Relaxed crystal structures

LaTa2N4 (Cmcm), relaxed in r2SCAN:
{"group": "Cmcm", "cell": {"a": 3.192, "b": 10.325, "c": 10.56}, "sites": [["La", "4c", 0, 0.1164, 0.25], ["Ta", "8f", 0, 0.3707, 0.0651], ["N", "4a", 0, 0, 0], ["N", "4c", 0, 0.4265, 0.25], ["N", "8f", 0, 0.2633, 0.6054]]}

LaNb2N4 (Cmcm), relaxed in r2SCAN:
{"group": "Cmcm", "cell": {"a": 3.203, "b": 10.349, "c": 10.554}, "sites": [["La", "4c", 0, 0.1149, 0.25], ["Nb", "8f", 0, 0.3703, 0.0641], ["N", "4a", 0, 0, 0], ["N", "4c", 0, 0.4263, 0.25], ["N", "8f", 0, 0.265, 0.606]]}

LaV2N4 (Cmcm), relaxed in r2SCAN:
{"group": "Cmcm", "cell": {"a": 3.083, "b": 9.869, "c": 10.023}, "sites": [["La", "4c", 0, 0.1145, 0.25], ["V", "8f", 0, 0.3712, 0.0619], ["N", "4a", 0, 0, 0], ["N", "4c", 0, 0.4103, 0.25], ["N", "8f", 0, 0.2626, 0.599]]}

Ta4N5 (I4/m), relaxed in r2SCAN:
{"group": "I4/m", "cell": {"a": 6.862, "c": 4.267}, "sites": [["Ta", "8h", 0.2168, 0.3945, 0], ["N", "2b", 0, 0, 0.5], ["N", "8h", 0.3085, 0.0916, 0]]}

La3V2N6 (I4/mmm), relaxed in r2SCAN:
{"group": "I4/mmm", "cell": {"a": 3.899, "c": 20.019}, "sites": [["La", "2a", 0, 0, 0], ["La", "4e", 0, 0, 0.1773], ["V", "4e", 0, 0, 0.6036], ["N", "8g", 0, 0.5, 0.0872], ["N", "4e", 0, 0, 0.6929]]}

CaLaTa4N8 (Amm2), relaxed in r2SCAN:
{"group": "Amm2", "cell": {"a": 10.488, "b": 3.134, "c": 10.315}, "sites": [["La", "2a", 0, 0, 0.116], ["Ca", "2b", 0.5, 0, 0.8891], ["Ta", "4c", 0.1858, 0, 0.3696], ["Ta", "4c", 0.3253, 0, 0.6341], ["N", "4c", 0.2492, 0, 0.0032], ["N", "2a", 0, 0, 0.4274], ["N", "2b", 0.5, 0, 0.563], ["N", "4c", 0.3596, 0, 0.2633], ["N", "4c", 0.1453, 0, 0.7392]]}

SrLaTa4N8 (Amm2), relaxed in r2SCAN:
{"group": "Amm2", "cell": {"a": 10.595, "b": 3.16, "c": 10.397}, "sites": [["La", "2a", 0, 0, 0.116], ["Sr", "2b", 0.5, 0, 0.8893], ["Ta", "4c", 0.1832, 0, 0.3691], ["Ta", "4c", 0.3206, 0, 0.6344], ["N", "4c", 0.248, 0, 0.0025], ["N", "2a", 0, 0, 0.4291], ["N", "2b", 0.5, 0, 0.5791], ["N", "4c", 0.3515, 0, 0.2616], ["N", "4c", 0.1427, 0, 0.7401]]}

La2TiTa3N8 (Cm), relaxed in PBEsol:
{"group": "Cm", "cell": {"a": 10.239, "b": 3.148, "c": 10.48, "beta": 90.53}, "sites": [["La", "2a", 0.116, 0, 0.25], ["La", "2a", 0.8912, 0, 0.7572], ["Ti", "2a", 0.3691, 0, 0.0674], ["Ta", "2a", 0.3732, 0, 0.433], ["Ta", "2a", 0.6357, 0, 0.5724], ["Ta", "2a", 0.6372, 0, 0.9445], ["N", "2a", 0.0045, 0, 0.0042], ["N", "2a", 0.0039, 0, 0.5039], ["N", "2a", 0.4307, 0, 0.2553], ["N", "2a", 0.5773, 0, 0.7535], ["N", "2a", 0.2676, 0, 0.612], ["N", "2a", 0.2672, 0, 0.8993], ["N", "2a", 0.7418, 0, 0.1105], ["N", "2a", 0.7393, 0, 0.3967]]}

La7Nb16N32 (Pm), relaxed in r2SCAN:
{"group": "Pm", "cell": {"a": 7.071, "b": 10.571, "c": 9.464, "beta": 99.12}, "sites": [["La", "1a", 0.9056, 0, 0.3242], ["La", "1a", 0.6425, 0, 0.5994], ["La", "1a", 0.3737, 0, 0.8706], ["La", "1b", 0.8601, 0.5, 0.9292], ["La", "1b", 0.5989, 0.5, 0.1707], ["La", "1b", 0.363, 0.5, 0.4302], ["La", "1b", 0.1008, 0.5, 0.673], ["Nb", "2c", 0.4321, 0.1685, 0.2793], ["Nb", "2c", 0.1984, 0.1815, 0.5504], ["Nb", "2c", 0.9608, 0.1824, 0.798], ["Nb", "2c", 0.7178, 0.1841, 0.0343], ["Nb", "2c", 0.5502, 0.3183, 0.7364], ["Nb", "2c", 0.2794, 0.3136, 0.982], ["Nb", "2c", 0.0468, 0.3197, 0.2302], ["Nb", "2c", 0.7863, 0.3123, 0.4702], ["N", "2c", -0.0076, 0.2597, 0.0122], ["N", "2c", 0.7507, 0.2517, 0.2636], ["N", "2c", 0.5051, 0.2505, 0.5094], ["N", "2c", 0.2482, 0.2477, 0.7604], ["N", "1a", 0.5474, 0, 0.338], ["N", "1a", 0.2841, 0, 0.5885], ["N", "1a", 0.0177, 0, 0.8248], ["N", "1a", 0.7629, 0, 0.0763], ["N", "1b", 0.4595, 0.5, 0.6904], ["N", "1b", 0.219, 0.5, 0.9409], ["N", "1b", 0.9655, 0.5, 0.1922], ["N", "1b", 0.7208, 0.5, 0.4406], ["N", "2c", 0.3252, 0.3584, 0.2118], ["N", "2c", 0.0769, 0.3562, 0.4592], ["N", "2c", 0.8222, 0.3541, 0.7111], ["N", "2c", 0.5808, 0.3575, 0.9555], ["N", "2c", 0.6628, 0.1417, 0.8166], ["N", "2c", 0.4239, 0.1522, 0.0678], ["N", "2c", 0.1757, 0.1461, 0.3196], ["N", "2c", 0.9212, 0.1438, 0.5591]]}

La7Nb16N32 (Cm), relaxed in r2SCAN:
{"group": "Im", "cell": {"a": 7.097, "b": 21.146, "c": 9.462, "beta": 99.15}, "sites": [["La", "2a", 0.9056, 0, 0.3242], ["La", "2a", 0.6429, 0, 0.6006], ["La", "2a", 0.3782, 0, 0.8754], ["La", "4b", 0.8615, 0.2537, 0.9315], ["La", "4b", 0.6046, 0.2491, 0.1763], ["Nb", "4b", 0.4284, 0.0842, 0.2842], ["Nb", "4b", 0.196, 0.0896, 0.5565], ["Nb", "4b", 0.962, 0.0905, 0.8051], ["Nb", "4b", 0.7172, 0.0936, 0.0414], ["Nb", "4b", 0.5628, 0.156, 0.7347], ["Nb", "4b", 0.2855, 0.1569, 0.9871], ["Nb", "4b", 0.0419, 0.1616, 0.2272], ["Nb", "4b", 0.7967, 0.1573, 0.4707], ["N", "4b", 0.9958, 0.1299, 0.0128], ["N", "4b", 0.754, 0.1257, 0.2646], ["N", "4b", 0.5046, 0.1253, 0.5166], ["N", "4b", 0.2473, 0.1234, 0.7644], ["N", "2a", 0.5483, 0, 0.342], ["N", "2a", 0.2868, 0, 0.5947], ["N", "2a", 0.0209, 0, 0.8322], ["N", "2a", 0.7593, 0, 0.077], ["N", "4b", 0.4654, 0.251, 0.6933], ["N", "4b", 0.2205, 0.2513, 0.9425], ["N", "4b", 0.3306, 0.1791, 0.2139], ["N", "4b", 0.0771, 0.1777, 0.4636], ["N", "4b", 0.8252, 0.1775, 0.714], ["N", "4b", 0.5813, 0.1783, 0.9588], ["N", "4b", 0.6652, 0.0712, 0.8169], ["N", "4b", 0.4228, 0.076, 0.0713], ["N", "4b", 0.1767, 0.073, 0.3239], ["N", "4b", 0.9238, 0.0712, 0.5635]]}

La7Nb16N32 (Pm), relaxed in r2SCAN:
{"group": "Pm", "cell": {"a": 9.821, "b": 6.31, "c": 11.318, "beta": 90.06}, "sites": [["La", "1b", 0.756, 0.5, 0.654], ["La", "1a", 0.256, 0, 0.8369], ["La", "1b", 0.2549, 0.5, 0.8476], ["La", "2c", 0.2456, 0.2469, 0.3483], ["La", "2c", 0.7475, 0.2482, 0.1533], ["Nb", "1a", 0.4234, 0, 0.1007], ["Nb", "1b", 0.4246, 0.5, 0.1122], ["Nb", "1a", 0.9121, 0, 0.4149], ["Nb", "1b", 0.9302, 0.5, 0.3835], ["Nb", "2c", 0.5715, 0.251, 0.8967], ["Nb", "2c", 0.0712, 0.2501, 0.6045], ["Nb", "1a", 0.465, 0, 0.6112], ["Nb", "1b", 0.4144, 0.5, 0.6017], ["Nb", "1a", 0.9161, 0, 0.8794], ["Nb", "1b", 0.9278, 0.5, 0.9025], ["Nb", "2c", 0.575, 0.2472, 0.3963], ["Nb", "2c", 0.0738, 0.2436, 0.1019], ["N", "1a", 0.2072, 0, 0.1571], ["N", "1b", 0.2116, 0.5, 0.1504], ["N", "1a", 0.7084, 0, 0.3412], ["N", "1b", 0.7105, 0.5, 0.3453], ["N", "2c", 0.7943, 0.2538, 0.859], ["N", "2c", 0.2939, 0.2542, 0.6502], ["N", "1a", 0.1118, 0, 0.4786], ["N", "1b", 0.1138, 0.5, 0.4754], ["N", "1a", 0.6117, 0, 0.0264], ["N", "1b", 0.611, 0.5, 0.0253], ["N", "2c", 0.8874, 0.2498, 0.5222], ["N", "2c", 0.3861, 0.2464, 0.9767], ["N", "1a", 0.5093, 0, 0.7893], ["N", "1b", 0.5258, 0.5, 0.7832], ["N", "1a", 0.0335, 0, 0.7252], ["N", "1b", 0.0198, 0.5, 0.7174], ["N", "2c", 0.4748, 0.2524, 0.2197], ["N", "2c", 0.9751, 0.2528, 0.2821], ["N", "1a", 0.4282, 0, 0.4268], ["N", "1b", 0.4232, 0.5, 0.4263], ["N", "1a", 0.9257, 0, 0.0676], ["N", "1b", 0.9249, 0.5, 0.0754], ["N", "2c", 0.5756, 0.2556, 0.572], ["N", "2c", 0.077, 0.2572, 0.9276]]}
